Relaxed structures from a DFT study of interstitial Co at the Lomer edge dislocation in Ge (Fd-3m)

They can include metastable forms and reference structures, such as a clean host or a free molecule. Learned potentials proposed many of the starting structures, and made any amorphous part.

The defect in the perfect supercell (CoGe576, net moment 2.5 μB), relaxed in r2SCAN:
577
Lattice="20.8635 -19.6703 0 20.8635 19.6703 0 0 0 16.0607" pbc="T T T"
Ge 20.864 -17.211 -0.001
Ge 23.182 -16.394 0
Ge 16.229 -13.929 -0.001
Ge 23.179 -13.936 -0.001
Ge 18.547 -13.111 0
Ge 25.497 -13.12 0
Ge 11.591 -10.653 -0.001
Ge 18.545 -10.654 -0.001
Ge 25.49 -10.663 -0.001
Ge 27.812 -9.856 0
Ge 13.909 -9.834 0
Ge 20.863 -9.835 0
Ge 13.909 -7.376 -0.001
Ge 20.86 -7.377 -0.001
Ge 9.273 -6.557 0
Ge 16.226 -6.557 0
Ge 23.177 -6.556 -0.001
Ge 30.074 -6.578 0
Co 32.453 -5.737 0.003
Ge 9.273 -4.099 0
Ge 16.227 -4.099 -0.001
Ge 23.178 -4.098 -0.001
Ge 30.12 -4.087 -0.001
Ge 37.108 -4.093 -0.001
Ge 4.638 -3.279 0
Ge 11.591 -3.279 0
Ge 18.544 -3.279 0
Ge 25.495 -3.275 0
Ge 32.454 -3.214 0
Ge 4.637 -0.821 0
Ge 11.591 -0.821 0
Ge 18.545 -0.821 0
Ge 25.496 -0.817 -0.001
Ge 32.456 -0.753 -0.002
Ge 39.413 -0.816 -0.001
Ge 0.004 0.002 0.001
Ge 6.955 -0.002 0.001
Ge 13.909 -0.002 0
Ge 20.862 0 0
Ge 27.813 0.003 0
Ge 34.79 0.012 0
Ge 6.954 2.456 0
Ge 13.91 2.456 0
Ge 20.864 2.458 -0.001
Ge 27.817 2.462 -0.001
Ge 34.776 2.47 -0.001
Ge 9.272 3.273 0.001
Ge 16.227 3.275 0.001
Ge 23.181 3.279 0
Ge 30.134 3.283 -0.001
Ge 37.095 3.284 0
Ge 9.27 5.731 0
Ge 16.23 5.733 0.001
Ge 23.183 5.737 0
Ge 30.136 5.741 -0.001
Ge 11.59 6.541 0.001
Ge 18.547 6.554 0.001
Ge 25.5 6.558 0
Ge 32.454 6.559 0
Ge 11.592 8.997 -0.001
Ge 18.55 9.012 0
Ge 25.501 9.015 0
Ge 13.903 9.818 0.001
Ge 20.867 9.834 0.001
Ge 27.819 9.836 0
Ge 13.927 12.28 0.001
Ge 20.868 12.292 0.001
Ge 27.819 12.294 0
Ge 16.241 13.125 0.001
Ge 23.185 13.114 0.001
Ge 23.184 15.572 0
Ge 18.56 16.397 0.001
Ge 19.706 -16.391 2.008
Ge 19.704 -13.933 2.007
Ge 26.658 -13.936 2.008
Ge 15.069 -13.111 2.007
Ge 22.022 -13.115 2.008
Ge 15.068 -10.653 2.007
Ge 22.02 -10.657 2.007
Ge 28.975 -10.66 2.011
Ge 10.432 -9.834 2.007
Ge 17.386 -9.834 2.007
Ge 24.337 -9.838 2.009
Ge 10.432 -7.376 2.007
Ge 17.385 -7.377 2.007
Ge 24.33 -7.38 2.008
Ge 31.288 -7.39 2.021
Ge 12.75 -6.557 2.007
Ge 19.702 -6.557 2.007
Ge 26.645 -6.553 2.021
Ge 5.797 -4.099 2.007
Ge 12.75 -4.099 2.007
Ge 19.703 -4.099 2.007
Ge 26.654 -4.095 2.006
Ge 33.623 -4.086 2.022
Ge 8.114 -3.279 2.008
Ge 15.067 -3.279 2.007
Ge 22.02 -3.278 2.007
Ge 28.973 -3.276 2.022
Ge 35.948 -3.276 2.001
Ge 1.162 -0.819 2.008
Ge 8.114 -0.821 2.007
Ge 15.068 -0.821 2.007
Ge 22.021 -0.82 2.007
Ge 28.973 -0.816 2.006
Ge 35.935 -0.816 2.011
Ge 3.479 0 2.008
Ge 10.432 -0.002 2.008
Ge 17.386 -0.001 2.008
Ge 24.338 0.002 2.008
Ge 31.286 0.012 2.021
Ge 38.254 0.002 2.009
Ge 3.478 2.458 2.007
Ge 10.432 2.456 2.008
Ge 17.387 2.456 2.008
Ge 24.34 2.46 2.007
Ge 31.295 2.47 2.008
Ge 38.251 2.461 2.007
Ge 5.796 3.276 2.008
Ge 12.75 3.273 2.009
Ge 19.704 3.277 2.008
Ge 26.657 3.28 2.007
Ge 33.615 3.283 2.008
Ge 12.752 5.731 2.01
Ge 19.706 5.735 2.008
Ge 26.659 5.738 2.007
Ge 33.614 5.741 2.007
Ge 8.113 6.551 2.009
Ge 15.069 6.551 2.008
Ge 22.023 6.556 2.008
Ge 28.976 6.559 2.007
Ge 15.074 9.01 2.007
Ge 22.025 9.014 2.008
Ge 28.978 9.017 2.007
Ge 10.435 9.819 2.001
Ge 17.391 9.832 2.008
Ge 24.342 9.835 2.008
Ge 17.393 12.289 2.007
Ge 24.343 12.293 2.008
Ge 19.71 13.114 2.008
Ge 26.66 13.114 2.008
Ge 19.711 15.572 2.01
Ge 22.027 16.393 2.009
Ge 33.643 -6.578 2.061
Ge 20.865 -17.211 4.015
Ge 23.183 -16.392 4.016
Ge 16.227 -13.932 4.014
Ge 23.181 -13.934 4.015
Ge 18.545 -13.113 4.015
Ge 25.499 -13.116 4.016
Ge 11.591 -10.653 4.015
Ge 18.544 -10.655 4.015
Ge 25.497 -10.658 4.015
Ge 13.909 -9.834 4.015
Ge 20.861 -9.835 4.015
Ge 27.815 -9.839 4.018
Ge 13.909 -7.376 4.015
Ge 20.859 -7.378 4.015
Ge 27.815 -7.381 4.017
Ge 9.273 -6.557 4.015
Ge 16.226 -6.556 4.015
Ge 23.176 -6.557 4.017
Ge 30.129 -6.546 4.024
Ge 9.273 -4.099 4.015
Ge 16.227 -4.099 4.015
Ge 23.179 -4.099 4.014
Ge 30.129 -4.093 4.025
Ge 37.095 -4.095 4.018
Ge 4.638 -3.278 4.016
Ge 11.591 -3.279 4.015
Ge 18.544 -3.279 4.015
Ge 25.496 -3.276 4.017
Ge 32.442 -3.275 4.025
Ge 4.638 -0.821 4.015
Ge 11.591 -0.822 4.015
Ge 18.545 -0.821 4.015
Ge 25.497 -0.818 4.015
Ge 32.458 -0.815 4.017
Ge 39.413 -0.817 4.016
Ge 0.003 0.002 4.016
Ge 6.955 -0.002 4.016
Ge 13.909 -0.002 4.016
Ge 20.862 0 4.015
Ge 27.814 0.003 4.016
Ge 34.775 0.004 4.018
Ge 6.955 2.456 4.015
Ge 13.91 2.455 4.016
Ge 20.864 2.458 4.015
Ge 27.818 2.461 4.014
Ge 34.774 2.462 4.015
Ge 9.272 3.274 4.016
Ge 16.227 3.276 4.016
Ge 23.181 3.279 4.015
Ge 30.134 3.284 4.017
Ge 37.092 3.28 4.016
Ge 9.272 5.732 4.016
Ge 16.23 5.734 4.016
Ge 23.183 5.737 4.015
Ge 30.136 5.742 4.015
Ge 11.589 6.551 4.016
Ge 18.547 6.554 4.016
Ge 25.5 6.558 4.015
Ge 32.454 6.559 4.015
Ge 11.589 9.01 4.018
Ge 18.549 9.013 4.016
Ge 25.501 9.015 4.015
Ge 13.911 9.814 4.019
Ge 20.866 9.834 4.016
Ge 27.819 9.836 4.015
Ge 20.867 12.292 4.016
Ge 27.819 12.294 4.015
Ge 16.248 13.118 4.019
Ge 23.184 13.114 4.016
Ge 23.185 15.572 4.016
Ge 18.55 16.395 4.016
Ge 13.943 12.27 4.067
Ge 19.706 -16.391 6.023
Ge 19.704 -13.933 6.022
Ge 26.658 -13.936 6.023
Ge 15.068 -13.112 6.022
Ge 22.022 -13.114 6.023
Ge 15.068 -10.654 6.022
Ge 22.021 -10.656 6.022
Ge 28.975 -10.66 6.024
Ge 10.432 -9.834 6.023
Ge 17.385 -9.835 6.022
Ge 24.339 -9.836 6.023
Ge 10.432 -7.376 6.022
Ge 17.384 -7.377 6.022
Ge 24.338 -7.378 6.021
Ge 31.293 -7.381 6.025
Ge 12.749 -6.556 6.022
Ge 19.702 -6.557 6.023
Ge 26.655 -6.556 6.024
Ge 33.606 -6.552 6.037
Ge 5.797 -4.099 6.023
Ge 12.75 -4.099 6.022
Ge 19.703 -4.099 6.022
Ge 26.654 -4.098 6.023
Ge 33.617 -4.095 6.025
Ge 8.114 -3.279 6.023
Ge 15.068 -3.279 6.023
Ge 22.02 -3.277 6.022
Ge 28.969 -3.272 6.031
Ge 35.934 -3.274 6.025
Ge 1.161 -0.82 6.023
Ge 8.114 -0.821 6.023
Ge 15.068 -0.821 6.023
Ge 22.021 -0.82 6.022
Ge 28.976 -0.815 6.023
Ge 35.935 -0.816 6.024
Ge 3.479 0 6.023
Ge 10.432 -0.002 6.023
Ge 17.386 -0.001 6.023
Ge 24.338 0.002 6.023
Ge 31.293 0.004 6.024
Ge 38.253 0.003 6.024
Ge 3.478 2.458 6.023
Ge 10.432 2.456 6.023
Ge 17.387 2.456 6.022
Ge 24.34 2.46 6.022
Ge 31.296 2.462 6.022
Ge 38.251 2.461 6.022
Ge 5.795 3.276 6.023
Ge 12.749 3.275 6.023
Ge 19.704 3.277 6.023
Ge 26.657 3.28 6.022
Ge 33.614 3.281 6.023
Ge 12.751 5.734 6.023
Ge 19.706 5.735 6.023
Ge 26.659 5.738 6.022
Ge 33.614 5.739 6.022
Ge 15.07 6.549 6.025
Ge 8.112 6.553 6.024
Ge 22.023 6.556 6.023
Ge 28.976 6.56 6.023
Ge 15.075 9.006 6.028
Ge 22.025 9.014 6.023
Ge 28.978 9.017 6.022
Ge 10.428 9.831 6.025
Ge 17.39 9.832 6.024
Ge 24.342 9.835 6.023
Ge 17.397 12.29 6.028
Ge 24.343 12.293 6.023
Ge 19.712 13.114 6.025
Ge 26.66 13.114 6.023
Ge 19.708 15.572 6.023
Ge 22.025 16.393 6.023
Ge 20.864 -17.211 8.03
Ge 23.182 -16.392 8.03
Ge 16.228 -13.931 8.029
Ge 23.181 -13.934 8.03
Ge 18.545 -13.113 8.03
Ge 25.498 -13.115 8.03
Ge 11.591 -10.654 8.03
Ge 18.545 -10.655 8.029
Ge 25.497 -10.658 8.029
Ge 13.909 -9.834 8.03
Ge 20.862 -9.835 8.03
Ge 27.814 -9.837 8.03
Ge 13.908 -7.376 8.029
Ge 20.862 -7.378 8.029
Ge 27.814 -7.379 8.03
Ge 9.273 -6.557 8.031
Ge 16.225 -6.557 8.03
Ge 23.179 -6.556 8.03
Ge 30.13 -6.556 8.03
Ge 9.274 -4.099 8.03
Ge 16.227 -4.099 8.03
Ge 23.178 -4.099 8.029
Ge 30.136 -4.098 8.029
Ge 37.095 -4.098 8.03
Ge 4.638 -3.278 8.031
Ge 11.591 -3.279 8.03
Ge 18.544 -3.278 8.03
Ge 25.494 -3.276 8.03
Ge 32.451 -3.272 8.031
Ge 4.638 -0.82 8.03
Ge 11.591 -0.822 8.03
Ge 18.545 -0.821 8.03
Ge 25.498 -0.818 8.029
Ge 32.455 -0.815 8.03
Ge 39.412 -0.818 8.03
Ge 0.002 0.001 8.031
Ge 6.955 -0.001 8.031
Ge 13.908 -0.001 8.031
Ge 20.862 0 8.03
Ge 27.814 0.005 8.03
Ge 34.773 0.004 8.03
Ge 6.955 2.457 8.03
Ge 13.91 2.456 8.03
Ge 20.864 2.458 8.03
Ge 27.817 2.462 8.029
Ge 34.774 2.462 8.029
Ge 9.272 3.275 8.031
Ge 16.228 3.274 8.031
Ge 23.181 3.279 8.03
Ge 30.135 3.281 8.03
Ge 37.092 3.281 8.03
Ge 9.272 5.733 8.03
Ge 16.231 5.731 8.031
Ge 23.183 5.737 8.03
Ge 30.137 5.739 8.029
Ge 11.59 6.553 8.031
Ge 18.547 6.554 8.031
Ge 25.5 6.557 8.03
Ge 32.454 6.559 8.03
Ge 11.592 9.011 8.03
Ge 18.55 9.012 8.03
Ge 25.501 9.015 8.03
Ge 13.909 9.83 8.031
Ge 20.867 9.834 8.031
Ge 27.818 9.837 8.03
Ge 13.916 12.288 8.031
Ge 20.871 12.292 8.031
Ge 27.819 12.294 8.03
Ge 16.231 13.115 8.031
Ge 23.186 13.114 8.031
Ge 23.184 15.572 8.03
Ge 18.549 16.394 8.031
Ge 19.706 -16.391 10.038
Ge 19.704 -13.933 10.037
Ge 26.658 -13.936 10.037
Ge 15.068 -13.112 10.037
Ge 22.022 -13.114 10.038
Ge 15.068 -10.654 10.037
Ge 22.021 -10.656 10.037
Ge 28.975 -10.66 10.036
Ge 10.432 -9.834 10.038
Ge 17.385 -9.835 10.037
Ge 24.338 -9.836 10.037
Ge 10.432 -7.376 10.037
Ge 17.385 -7.377 10.036
Ge 24.337 -7.379 10.036
Ge 31.293 -7.382 10.035
Ge 12.75 -6.557 10.038
Ge 19.701 -6.556 10.036
Ge 26.654 -6.556 10.036
Ge 33.606 -6.551 10.027
Ge 5.797 -4.099 10.038
Ge 12.75 -4.099 10.037
Ge 19.703 -4.099 10.037
Ge 26.654 -4.098 10.035
Ge 33.617 -4.094 10.035
Ge 8.114 -3.279 10.038
Ge 15.068 -3.279 10.038
Ge 22.02 -3.277 10.037
Ge 28.968 -3.272 10.029
Ge 35.934 -3.274 10.036
Ge 1.161 -0.82 10.037
Ge 8.114 -0.821 10.038
Ge 15.068 -0.821 10.037
Ge 22.021 -0.82 10.037
Ge 28.975 -0.815 10.035
Ge 35.935 -0.816 10.036
Ge 3.479 0 10.038
Ge 10.432 -0.002 10.038
Ge 17.386 -0.002 10.039
Ge 24.338 0.002 10.037
Ge 31.293 0.005 10.036
Ge 38.253 0.003 10.037
Ge 3.478 2.458 10.037
Ge 10.432 2.456 10.038
Ge 17.387 2.456 10.038
Ge 24.34 2.46 10.037
Ge 31.296 2.463 10.036
Ge 38.251 2.461 10.037
Ge 5.795 3.276 10.038
Ge 12.749 3.276 10.038
Ge 19.704 3.277 10.038
Ge 26.657 3.28 10.038
Ge 33.614 3.282 10.037
Ge 12.751 5.734 10.038
Ge 19.706 5.735 10.038
Ge 26.659 5.738 10.037
Ge 33.614 5.739 10.037
Ge 8.112 6.553 10.038
Ge 15.069 6.55 10.038
Ge 22.023 6.556 10.039
Ge 28.976 6.56 10.037
Ge 15.074 9.007 10.033
Ge 22.025 9.014 10.038
Ge 28.978 9.017 10.037
Ge 10.429 9.831 10.036
Ge 17.39 9.832 10.038
Ge 24.342 9.835 10.038
Ge 17.396 12.291 10.033
Ge 24.344 12.293 10.039
Ge 19.711 13.114 10.038
Ge 26.661 13.114 10.039
Ge 19.707 15.572 10.037
Ge 22.025 16.393 10.039
Ge 20.865 -17.211 12.045
Ge 23.182 -16.392 12.046
Ge 16.227 -13.932 12.044
Ge 23.181 -13.934 12.044
Ge 18.545 -13.113 12.045
Ge 25.499 -13.116 12.045
Ge 11.591 -10.653 12.045
Ge 18.544 -10.655 12.044
Ge 25.497 -10.658 12.044
Ge 13.909 -9.834 12.045
Ge 20.861 -9.835 12.044
Ge 27.815 -9.839 12.043
Ge 13.909 -7.376 12.045
Ge 20.859 -7.378 12.043
Ge 27.814 -7.381 12.041
Ge 9.273 -6.557 12.046
Ge 16.226 -6.556 12.045
Ge 23.175 -6.556 12.042
Ge 30.128 -6.545 12.035
Ge 9.273 -4.099 12.045
Ge 16.227 -4.099 12.045
Ge 23.179 -4.098 12.045
Ge 30.129 -4.093 12.032
Ge 37.095 -4.094 12.042
Ge 4.638 -3.278 12.046
Ge 11.591 -3.279 12.046
Ge 18.544 -3.279 12.045
Ge 25.496 -3.275 12.043
Ge 32.441 -3.274 12.035
Ge 4.637 -0.821 12.045
Ge 11.591 -0.821 12.045
Ge 18.545 -0.821 12.045
Ge 25.497 -0.818 12.044
Ge 32.457 -0.815 12.041
Ge 39.412 -0.817 12.044
Ge 0.003 0.002 12.046
Ge 6.955 -0.002 12.046
Ge 13.909 -0.002 12.046
Ge 20.862 0 12.045
Ge 27.814 0.003 12.043
Ge 34.775 0.004 12.043
Ge 6.954 2.456 12.045
Ge 13.91 2.456 12.045
Ge 20.864 2.458 12.045
Ge 27.817 2.461 12.045
Ge 34.774 2.462 12.044
Ge 9.272 3.274 12.046
Ge 16.227 3.276 12.046
Ge 23.181 3.279 12.045
Ge 30.133 3.285 12.042
Ge 37.092 3.281 12.045
Ge 9.271 5.732 12.044
Ge 16.229 5.734 12.046
Ge 23.183 5.737 12.045
Ge 30.136 5.742 12.043
Ge 11.589 6.551 12.046
Ge 18.547 6.555 12.046
Ge 25.5 6.558 12.046
Ge 32.454 6.559 12.045
Ge 11.589 9.01 12.042
Ge 18.549 9.013 12.045
Ge 25.502 9.015 12.045
Ge 13.911 9.815 12.045
Ge 20.866 9.835 12.046
Ge 27.819 9.836 12.045
Ge 13.94 12.272 11.999
Ge 20.867 12.292 12.046
Ge 27.82 12.294 12.045
Ge 16.246 13.119 12.045
Ge 23.184 13.113 12.046
Ge 23.185 15.571 12.045
Ge 18.55 16.395 12.046
Ge 28.974 -10.661 14.049
Ge 24.33 -7.38 14.049
Ge 31.286 -7.39 14.038
Ge 26.644 -6.552 14.038
Ge 33.641 -6.576 14.007
Ge 33.623 -4.085 14.037
Ge 28.974 -3.276 14.036
Ge 35.936 -0.815 14.049
Ge 31.286 0.013 14.039
Ge 31.295 2.47 14.049
Ge 19.706 -16.391 14.053
Ge 19.704 -13.933 14.052
Ge 26.657 -13.936 14.052
Ge 15.069 -13.111 14.052
Ge 22.022 -13.114 14.053
Ge 15.068 -10.653 14.052
Ge 22.02 -10.656 14.052
Ge 10.432 -9.834 14.053
Ge 17.386 -9.834 14.053
Ge 24.337 -9.837 14.051
Ge 10.432 -7.376 14.053
Ge 17.385 -7.377 14.052
Ge 12.75 -6.557 14.053
Ge 19.702 -6.557 14.052
Ge 5.797 -4.099 14.053
Ge 12.75 -4.099 14.053
Ge 19.703 -4.099 14.052
Ge 26.654 -4.095 14.053
Ge 8.114 -3.279 14.053
Ge 15.068 -3.279 14.053
Ge 22.02 -3.277 14.052
Ge 35.949 -3.274 14.059
Ge 1.161 -0.82 14.053
Ge 8.114 -0.821 14.053
Ge 15.068 -0.821 14.053
Ge 22.021 -0.82 14.052
Ge 28.973 -0.816 14.053
Ge 3.479 0 14.053
Ge 10.432 -0.002 14.053
Ge 17.386 -0.001 14.053
Ge 24.338 0.002 14.052
Ge 38.254 0.003 14.053
Ge 3.477 2.458 14.053
Ge 10.432 2.456 14.053
Ge 17.387 2.456 14.053
Ge 24.34 2.46 14.052
Ge 38.251 2.462 14.052
Ge 5.795 3.276 14.053
Ge 12.75 3.274 14.053
Ge 19.704 3.277 14.053
Ge 26.657 3.28 14.052
Ge 33.614 3.283 14.051
Ge 12.752 5.731 14.051
Ge 19.706 5.735 14.053
Ge 26.66 5.738 14.053
Ge 33.614 5.741 14.052
Ge 8.112 6.551 14.053
Ge 15.069 6.551 14.055
Ge 22.023 6.556 14.054
Ge 28.977 6.559 14.052
Ge 15.074 9.01 14.054
Ge 22.025 9.014 14.053
Ge 28.978 9.017 14.052
Ge 10.434 9.818 14.059
Ge 17.39 9.832 14.054
Ge 24.342 9.835 14.053
Ge 17.393 12.29 14.054
Ge 24.343 12.293 14.053
Ge 19.71 13.114 14.055
Ge 26.66 13.114 14.053
Ge 19.71 15.572 14.051
Ge 22.027 16.393 14.053
Ge 27.755 -7.4 16.059
